Relaxed structures: amorphous Sn6Te74Se20

A learned potential made each cell by melting and quenching, and DFT then relaxed it at 0 K.

A cell of the glass, with its volume free (20 Se, 6 Sn and 74 Te atoms), relaxed in r2SCAN+rVV10:
100
Lattice="15.1507 0 0 0 15.1507 0 0 0 15.1507" pbc="T T T"
Te 4.011 3.681 0.049
Sn 9.313 4.338 0.047
Te 11.701 8.861 0.218
Te 0.208 11.917 0.285
Te 4.445 10.885 0.436
Te 7.107 1.091 0.653
Te 5.897 13.216 0.887
Se 13.847 2.732 1.208
Se 9.365 2.046 1.345
Te 0.211 5.431 1.395
Te 6.16 4.288 1.738
Te 1.452 7.989 1.757
Te 10.805 11.109 1.913
Te 5.976 7.063 2.014
Se 2.624 15.124 1.968
Te 9.407 6.324 2.07
Te 2.247 11.29 2.081
Sn 0.223 0.912 2.401
Te 2.406 4.05 2.372
Se 13.689 14.045 2.371
Te 12.179 6.118 2.561
Te 12.128 3.298 3.009
Te 7.196 10.236 3.058
Te 11.63 0.065 3.313
Te 14.285 9.606 3.344
Te 7.581 12.999 3.4
Te 4.083 0.451 3.978
Te 11.299 9.166 4.274
Te 4.604 10.278 4.599
Te 7.958 1.23 4.705
Se 0.039 1.519 4.946
Se 4.924 3.635 5.122
Te 8.501 8.788 5.131
Se 5.452 5.935 5.247
Te 3.007 6.875 5.232
Sn 5.107 13.192 5.211
Te 1.213 3.782 5.274
Te 0.37 12.645 5.346
Te 11.553 12.027 5.44
Te 9.225 5.111 5.478
Te 0.271 8.548 5.612
Te 10.108 2.425 6.013
Se 14.296 5.177 6.031
Te 12.04 14.871 6.054
Te 2.144 10.573 6.5
Te 6.533 0.139 6.799
Te 8.706 11.549 6.911
Te 1.536 14.392 7.151
Te 3.92 3.319 7.502
Te 13.299 11.096 7.454
Se 3.656 12.968 7.502
Te 13.208 3.458 7.594
Te 9.392 6.699 7.696
Te 2.985 7.797 7.842
Te 6.043 10.871 7.839
Te 12.154 7.247 7.931
Te 6.498 3.011 8.476
Se 8.952 13.648 8.524
Te 12.993 13.82 9.037
Te 11.46 9.759 9.075
Te 0.346 3.456 9.286
Te 6.459 5.669 9.522
Se 12.382 1.197 9.733
Te 0.688 9.413 9.664
Se 9.979 3.728 9.804
Te 0.129 6.48 9.912
Se 2.8 -0.001 10.289
Te 10.672 12.853 10.281
Sn 9.685 1.174 10.442
Te 6.174 11.919 10.474
Se 3.135 3.57 10.592
Te 3.482 11.031 10.659
Te 12.753 6.619 11.013
Se 6.78 1.417 11.179
Te 7.739 9.119 11.152
Sn 8.482 5.021 11.383
Te 3.996 5.883 11.372
Te 14.285 1.945 11.515
Te 14.433 10.488 11.783
Te 2.175 13.234 11.802
Se 9.553 7.295 11.917
Sn 4.088 1.403 12.108
Te 1.538 6.497 12.869
Te 11.35 10.034 12.894
Te 5.505 8.503 12.954
Se 10.226 1.266 13.072
Te 8.803 11.239 13.147
Te 7.43 15.033 13.198
Se 4.968 14.128 13.336
Te 12.525 13.019 13.391
Te 1.479 2.304 13.505
Te 11.508 4.078 13.487
Se 7.335 4.221 13.541
Te 12.793 0.654 13.883
Te 13.053 6.413 13.89
Te 0.808 9.576 13.945
Se 0.475 0.227 14.601
Te 3.374 7.149 14.928
Te 7.458 7.938 14.998
Te 10.238 13.076 14.988

A cell of the glass, with its volume free (20 Se, 6 Sn and 74 Te atoms), relaxed in r2SCAN+rVV10:
100
Lattice="15.1733 0 0 0 15.1733 0 0 0 15.1733" pbc="T T T"
Te 11.433 13.866 0.017
Te 6.239 10.431 0.122
Se 8.839 12.653 0.105
Te 0.68 4.019 0.15
Sn 12.576 6.089 0.221
Te 14.983 7.97 0.702
Te 2.806 12.473 0.66
Se 4.172 5.914 0.836
Te 4.74 3.403 0.896
Te 9.904 2.954 1.099
Se 6.854 0.885 1.449
Te 15.112 12.215 1.429
Se 13.671 3.987 1.514
Te 9.113 7.366 1.627
Te 4.499 9.415 2.109
Te 1.905 1.176 2.376
Te 12.207 11.772 2.435
Te 6.082 13.81 2.422
Te 14.314 0.668 2.517
Se 11.511 7.051 2.481
Te 1.726 5.808 2.601
Te 8.772 9.812 2.834
Te 5.719 6.476 3.089
Te 6.151 3.787 3.538
Te 1.109 10.511 3.505
Te 8.629 13.418 3.485
Te 9.419 4.034 3.627
Te 14.266 5.604 3.928
Se 5.122 10.82 4.136
Te 11.772 13.751 4.326
Te 3.09 14.277 4.281
Te 13.693 9.804 4.366
Te 11.596 2.405 4.496
Te 2.602 7.504 4.718
Se 10.796 8.865 5.245
Sn 7.223 9.569 5.284
Te 3.32 3.251 5.391
Se 7.047 6.993 5.45
Te 0.79 13.345 5.502
Te 5.963 0.737 5.719
Te 8.624 0.018 5.759
Te 0.639 2.417 5.807
Te 14.739 7.658 6.028
Te 5.108 13.287 6.36
Te 9.52 10.773 6.52
Te 12.885 3.339 6.728
Te 3.401 5.619 6.722
Te 12.746 12.552 6.729
Te 9.465 5.528 6.917
Te 2.492 10.62 7.035
Te 12.022 7.514 7.124
Te 0.785 0.217 7.498
Te 6.815 4.741 7.534
Se 6.207 9.904 7.848
Se 4.083 8.837 8.026
Te 11.686 14.85 7.952
Te 7.822 13.544 8.1
Te 10.668 3.528 8.47
Te 3.582 14.168 8.916
Te 7.522 2.527 9.163
Te 0.065 5.577 9.169
Te 1.304 11.671 9.376
Te 7.636 8.036 9.648
Se 10.012 13.977 9.616
Se 12.646 11.348 9.673
Te 14.644 9.581 9.878
Te 9.718 9.773 9.95
Se 5.084 2.097 10.011
Te 5.583 12.391 10.028
Te 1.803 7.492 10.239
Te 1.357 2.395 10.423
Te 13.915 1.506 10.485
Te 12.96 6.316 10.514
Se 9.127 6.236 11.284
Te 2.696 0.172 11.45
Sn 9.31 3.535 11.508
Se 5.207 6.065 11.461
Te 3.404 10.343 11.766
Te 12.521 12.391 12.046
Sn 5.084 3.636 12.069
Te 9.121 11.349 12.161
Te 0.039 13.082 12.241
Se 6.435 0.141 12.636
Te 5.079 13.127 12.679
Te 12.886 2.542 12.842
Te 14.279 4.995 12.819
Te 1.099 7.396 13.225
Te 11.686 8.203 13.241
Sn 7.259 6.242 13.272
Se 7.303 3.355 13.362
Te 1.089 10.314 13.38
Te 5.023 8.753 13.488
Se 10.306 0.645 13.73
Se 3.259 3.038 13.76
Te 9.293 9.318 14.17
Sn 8.04 14.949 14.578
Se 10.268 4.901 14.666
Te 13.338 9.995 14.789
Te 14.257 14.829 15.073
Te 2.727 15.125 15.158

A cell of the glass, with its volume free (20 Se, 6 Sn and 74 Te atoms), relaxed in r2SCAN+rVV10:
100
Lattice="15.1986 0 0 0 15.1986 0 0 0 15.1986" pbc="T T T"
Te 9.49 12.536 0.198
Te 10.477 7.481 0.56
Te 6.608 9.401 0.843
Se 1.187 11.203 0.85
Te 14.481 6.516 0.952
Te 1.923 7.37 1.226
Te 1.75 2.698 1.328
Te 12.623 10.068 1.282
Se 3.823 14.585 1.258
Te 13.255 2.012 1.42
Se 5.823 2.945 1.631
Se 13.911 12.275 1.778
Te 10.704 5.031 1.913
Se 11.521 0.274 2.074
Te 4.899 5.304 2.158
Te 9.075 9.307 2.255
Te 2.869 12.086 2.687
Te 6.639 13.343 2.741
Te 2.991 0.867 3.155
Te 0.712 4.289 3.347
Te 14.375 8.6 3.461
Sn 0.517 14.26 3.462
Te 10.969 12.105 3.979
Se 14.047 1.081 4.333
Te 3.292 5.03 4.334
Te 5.253 8.469 4.263
Te 8.905 1.48 4.393
Te 2.18 9.896 4.438
Te 8.218 11.707 4.365
Te 11.082 6.044 4.477
Te 7.806 7.325 4.579
Te 5.375 14.498 4.95
Te 6.254 2.033 5.05
Te 13.802 6.208 5.264
Te 14.3 10.43 5.583
Te 10.609 2.896 6.033
Se 1.089 13.66 6.037
Te 6.771 5.122 6.051
Te 3.518 11.644 6.122
Te 11.206 14.018 6.066
Se 5.705 10.158 6.212
Te 11.716 9.685 6.269
Sn 14.994 2.057 6.483
Se 2.349 2.457 6.738
Se 1.386 7.218 6.864
Sn 13.886 13.572 7.014
Se 13.607 4.121 7.139
Te 8.826 9.27 7.63
Sn 3.538 5.89 7.745
Te 3.76 0.433 7.806
Te 8.868 5.083 7.92
Te 8.391 13.203 8.019
Te 12.564 7.596 8.063
Te 10.959 1.177 8.336
Se 14.118 0.594 8.394
Te 5.69 12.915 8.56
Te 0.193 8.512 8.742
Te 8.23 0.695 8.796
Se 13.999 11.811 8.903
Te 4.826 8.468 9.035
Se 2.539 9.936 9.141
Te 7.791 7.289 9.36
Te 2.194 14.153 9.51
Te 9.982 10.545 9.852
Se 1.74 2.887 10.052
Te 12.112 12.972 10.242
Te 13.864 4.134 10.32
Te 11.035 4.211 10.426
Te 5.091 3.28 10.556
Te 11.842 8.61 10.625
Te 3.056 5.242 10.705
Te 7.372 4.645 11.183
Te 5.212 12.174 11.258
Se 4.61 7.472 11.393
Te 13.577 14.889 11.716
Te 10.419 0.12 11.833
Te 2.461 9.742 11.871
Te 3.351 15.109 11.869
Se 0.767 11.688 12.085
Te 1.408 1.97 12.421
Te 0.646 6.893 12.478
Te 10.534 5.844 12.609
Te 7.694 0.418 12.696
Te 7.559 12.338 12.881
Te 14.321 4.505 13.045
Te 7.431 9.484 13.442
Sn 1.979 13.234 13.878
Te 7.08 4.922 13.97
Te 11.157 10.791 14.096
Se 12.285 2.241 14.189
Te 9.831 3.565 14.212
Te 2.711 5.924 14.204
Te 13.466 13.448 14.188
Te 5.149 2.936 14.337
Te 14.189 8.619 14.32
Se 4.334 12.13 14.254
Sn 10.84 14.996 14.711
Te 3.218 9.85 14.88
Se 8.373 0.84 15.132
Te 0.269 0.015 15.179

A cell of the glass, with its volume free (20 Se, 6 Sn and 74 Te atoms), relaxed in r2SCAN+rVV10:
100
Lattice="15.1455 0 0 0 15.1455 0 0 0 15.1455" pbc="T T T"
Sn 8.621 0.28 0.103
Te 1.998 3.478 0.149
Te 1.286 10.917 0.187
Se 11.453 10.278 0.289
Se 10.523 1.968 0.554
Te 8.422 4.828 0.779
Sn 7.876 11.175 0.774
Se 6.343 1.084 0.973
Te 4.316 5.718 0.981
Se 9.394 13.323 1.256
Te 0.814 5.935 1.543
Te 3.72 11.009 1.56
Te 13.56 4.602 1.836
Se 13.213 10.596 1.786
Te 7.181 7.089 1.906
Te 2.313 2.534 2.87
Te 9.525 8.395 2.875
Te 3.335 13.379 3.033
Te 10.529 1.881 3.087
Se 6.39 11.544 3.093
Te 0.461 13.862 3.102
Se 12.79 14.398 3.319
Te 14.757 2.372 3.371
Te 0.135 8.139 3.353
Te 8.936 4.159 3.713
Te 12.253 11.97 3.792
Se 5.688 3.038 4.197
Te 10.929 6.176 4.197
Te 3.749 6.06 4.346
Te 7.027 0.731 4.382
Te 6.589 9.271 4.365
Te 3.776 8.924 4.803
Te 0.1 11.637 4.839
Te 8.515 12.944 4.985
Te 1.133 6.357 5.27
Te 12.411 8.797 5.27
Se 7.277 6.37 5.527
Te 1.336 1.232 5.638
Se 5.028 14.896 5.575
Te 2.861 11.914 5.716
Te 12.731 4.415 6.175
Te 11.828 1.608 6.402
Sn 6.298 4.069 6.526
Te 10.827 13.587 6.513
Se 10.279 9.263 6.701
Se 2.517 3.216 6.767
Se 8.735 3.255 6.961
Sn 9.486 6.738 6.964
Te 6.588 12.598 7.074
Te 14.211 8.542 7.527
Sn 3.4 7.838 7.737
Te 5.173 1.264 7.913
Te 14.344 13.766 7.944
Se 11.622 5.598 8.082
Se 5.89 8.919 8.104
Sn 2.137 14.593 8.085
Te 2.042 10.527 8.208
Te 0.922 4.598 8.272
Se 4.888 5.005 8.443
Te 8.168 10.905 8.645
Te 7.572 15.103 8.666
Te 12.413 10.431 8.864
Te 11.569 1.845 9.116
Te 10.127 12.873 9.204
Te 0.049 0.996 9.351
Se 8.561 6.295 9.43
Te 8.737 2.6 9.45
Te 4.275 11.541 9.562
Te 0.35 7.244 10.099
Te 14.199 12.09 10.169
Te 5.45 3.124 10.287
Te 6.667 7.832 10.262
Se 3.139 13.668 10.449
Te 1.354 3.331 10.844
Se 2.842 7.564 10.755
Te 13.915 4.608 11.39
Se 6.71 12.169 11.769
Te 14.06 8.966 11.852
Te 9.914 9.39 11.917
Te 5.959 0.562 12.128
Te 11.193 5.956 12.23
Te 12.2 15.129 12.22
Te 8.791 0.362 12.408
Te 11.849 2.813 12.367
Te 9.205 12.076 12.388
Te 0.707 0.919 12.789
Te 2.259 9.091 13.001
Te 2.038 12.457 13.036
Te 7.792 5.811 13.17
Te 4.893 5.994 13.4
Te 12.371 11.668 13.41
Te 5.04 9.043 13.662
Te 5.738 2.536 14.029
Te 8.432 8.428 14.128
Te 5.547 11.969 14.131
Te 14.526 7.596 14.239
Te 2.685 14.847 14.28
Te 13.126 14.013 14.64
Te 11.953 6.546 14.802
Te 14.593 2.369 14.867

A cell of the glass, with its volume free (20 Se, 6 Sn and 74 Te atoms), relaxed in r2SCAN+rVV10:
100
Lattice="15.1969 0 0 0 15.1969 0 0 0 15.1969" pbc="T T T"
Te 5.591 2.034 0.107
Te 9.93 11.103 0.109
Te 1.595 12.03 0.391
Te 2.053 2.059 0.908
Te 8.4 4.732 1.024
Se 6.712 14.89 0.98
Sn 14.181 14.921 1.393
Te 14.537 7.494 1.53
Te 8.741 8.761 1.515
Se 14.803 2.726 1.656
Te 4.188 11.503 1.669
Se 1.676 14.805 1.725
Te 14.307 11.969 1.877
Te 11.739 2.889 2.368
Se 3.691 8.249 2.605
Te 4.07 5.574 2.692
Te 5.156 13.866 2.679
Te 9.759 0.814 2.758
Te 4.618 2.485 2.877
Te 12.35 6.37 2.906
Se 7.269 10.592 2.965
Te 11.333 12.298 2.996
Se 7.564 6.697 3.252
Te 11.511 9.441 3.306
Te 1.482 5.148 3.836
Sn 5.924 8.582 3.799
Se 13.623 15.132 4.012
Te 15.187 1.929 4.243
Te 7.225 3.019 4.211
Te 0.535 9.199 4.297
Se 2.431 12.637 4.866
Te 13.714 5.516 5.28
Te 9.693 0.011 5.359
Te 12.391 3.069 5.396
Te 9.688 6.982 5.55
Te 3.397 2.298 5.632
Te 13.242 9.555 5.568
Te 11.508 13.056 5.676
Te 1.698 7.085 5.828
Te 5.361 0.32 5.873
Te 0.102 13.083 5.905
Te 6.221 4.777 6.129
Se 7.817 11.74 6.052
Te 9.936 4.269 6.281
Se 5.291 8.383 6.269
Te 3.997 13.263 6.797
Te 0.828 0.979 7.104
Te 10.82 8.617 7.502
Sn 6.959 9.879 7.503
Te 2.792 4.777 7.881
Te 0.17 3.72 8.166
Te 8.583 13.089 8.166
Te 6.76 3.116 8.301
Te 0.436 12.067 8.43
Te 13.825 0.021 8.671
Te 1.941 9.155 8.664
Te 14.384 9.33 8.715
Te 6.228 14.609 8.926
Se 4.998 10.676 8.977
Te 10.038 1.919 9.114
Se 8.755 8.889 9.084
Te 7.909 5.502 9.238
Te 11.588 5.638 9.375
Te 12.783 2.458 9.532
Te 14.345 6.356 9.646
Te 3.598 1.329 9.749
Te 2.414 6.692 9.917
Te 11.776 11.468 10.392
Te 10.288 14.643 10.417
Se 2.337 14.443 10.65
Sn 6.009 11.42 11.152
Se 5.813 7.6 11.255
Se 6.228 13.959 11.464
Se 5.15 1.809 11.748
Te 5.154 4.41 11.752
Te 8.337 4.519 11.855
Te 11.57 9.015 11.865
Te 0.66 11.353 11.851
Te 1.059 3.958 12.082
Te 11.234 5.113 12.061
Te 13.513 12.762 12.052
Se 8.184 10.696 12.184
Sn 8.111 7.918 12.705
Te 14.969 1.608 12.754
Te 15.12 8.878 13.016
Se 4.279 10.905 13.01
Te 9.258 14.577 13.003
Te 4.202 8.194 13.142
Te 1.866 15.084 13.058
Te 12.31 9.859 14.347
Te 4.598 4.961 14.434
Te 11.677 14.955 14.396
Te 1.483 5.255 14.461
Se 14.126 6.21 14.504
Te 8.609 2.437 14.621
Te 11.602 2.547 14.65
Sn 6.695 11.215 14.637
Se 6.555 8.471 15.019
Te 10.275 6.474 15.164
Te 1.752 9.105 15.176

A cell of the glass, with its volume free (20 Se, 6 Sn and 74 Te atoms), relaxed in r2SCAN+rVV10:
100
Lattice="15.2063 0 0 0 15.2063 0 0 0 15.2063" pbc="T T T"
Te 9.687 11.499 0.095
Se 7.687 2.469 0.25
Te 5.051 0.483 0.271
Se 13.814 10.506 0.273
Te 10.578 0.638 0.464
Se 5.928 6.397 0.511
Te 12.826 14.264 0.452
Te 2.774 13.985 0.605
Se 9.779 6.164 0.731
Sn 11.543 4.296 0.8
Te 1.26 8.13 1.008
Se 13.57 5.697 1.445
Te 7.828 12.975 1.54
Te 2.477 5.739 1.686
Te 0.166 12.146 2.01
Te 12.302 9.552 2.061
Se 11.072 2.327 2.331
Se 14.962 1.814 2.37
Sn 6.956 2.383 2.743
Se 4.479 2.977 2.931
Sn 6.749 6.268 2.956
Te 2.557 10.328 3.15
Sn 14.467 4.183 3.317
Te 8.63 8.305 3.437
Te 5.163 9.348 3.429
Te 2.791 0.362 3.58
Te 12.563 12.317 3.719
Te 14.181 8.579 3.922
Te 4.901 13.78 3.863
Se 8.052 4.349 4.022
Se 1.488 5.312 3.983
Te 8.39 0.35 4.149
Te 9.836 11.561 4.301
Te 0.79 13.731 4.355
Se 4.837 6.991 4.5
Te 12.268 15.016 4.498
Te 10.983 5.978 4.61
Se 12.79 4.205 5.271
Te 5.153 3.751 5.66
Te 12.115 8.256 5.705
Te 1.981 11.185 5.824
Te 9.362 2.076 6.084
Te 8.172 8.166 6.14
Te 6.199 10.268 6.305
Te 15.068 2.425 6.49
Te 9.352 12.995 6.524
Te 4.634 13.25 6.525
Te 13.745 0.001 6.864
Te 2.85 2.63 6.925
Te 0.468 8.155 7.081
Te 3.263 8.852 7.06
Te 13.175 11.265 7.127
Se 6.41 14.99 7.59
Se 0.161 5.769 8.121
Te 10.811 0.804 8.499
Te 5.687 4.196 8.518
Te 10.744 11.535 8.463
Te 2.57 4.96 8.622
Te 2.713 14.877 8.808
Te 9.68 5.361 8.921
Te 8.304 2.039 9.042
Te 6.113 6.954 9.019
Te 10.276 8.112 9.055
Te 6.951 10.464 9.106
Te 1.241 12.55 9.129
Te 14.243 9.777 9.254
Te 12.096 3.981 9.488
Se 4.874 11.793 9.804
Te 14.098 13.939 10.014
Sn 6.216 14.027 9.963
Te 3.783 7.675 10.304
Se 8.498 12.932 10.716
Te 0.019 1.935 10.796
Te 13.274 6.095 10.777
Se 11.693 0.306 10.996
Te 2.719 0.895 11.309
Te 12.8 11.549 11.398
Te 9.407 9.005 11.527
Se 5.511 0.341 11.831
Te 8.793 2.472 11.936
Te 8.273 5.219 11.891
Te 0.893 9.029 12.105
Te 0.681 4.24 12.288
Te 9.592 14.611 12.317
Te 5.102 4.159 12.42
Te 0.127 11.6 12.802
Te 4.336 6.735 12.895
Te 11.524 6.008 13.002
Te 11.697 9.312 13.038
Se 6.434 10.079 13.186
Te 3.147 12.484 13.488
Te 14.268 0.303 13.606
Se 11.656 3.463 13.568
Te 2.727 3.081 13.786
Te 14.951 7.337 13.953
Te 6.726 13.888 14.267
Te 4.161 10.09 14.397
Sn 7.819 4.95 14.715
Te 8.025 9.323 15.021
Te 15.104 2.591 15.094
